Relaxed crystal structures

MgHf4N5 (I4/m), relaxed in r2SCAN:
{"group": "I4/m", "cell": {"a": 7.11, "c": 4.478}, "sites": [["Mg", "2a", 0, 0, 0], ["Hf", "8h", 0.2016, 0.3959, 0], ["N", "2b", 0, 0, 0.5], ["N", "8h", 0.0962, 0.7023, 0]]}

MgHf3N4 (R-3m), relaxed in r2SCAN:
{"group": "R-3m", "cell": {"a": 3.183, "c": 31.08}, "sites": [["Mg", "3a", 0, 0, 0], ["Hf", "3b", 0, 0, 0.5], ["Hf", "6c", 0, 0, 0.2515], ["N", "6c", 0, 0, 0.3762], ["N", "6c", 0, 0, 0.1236]]}
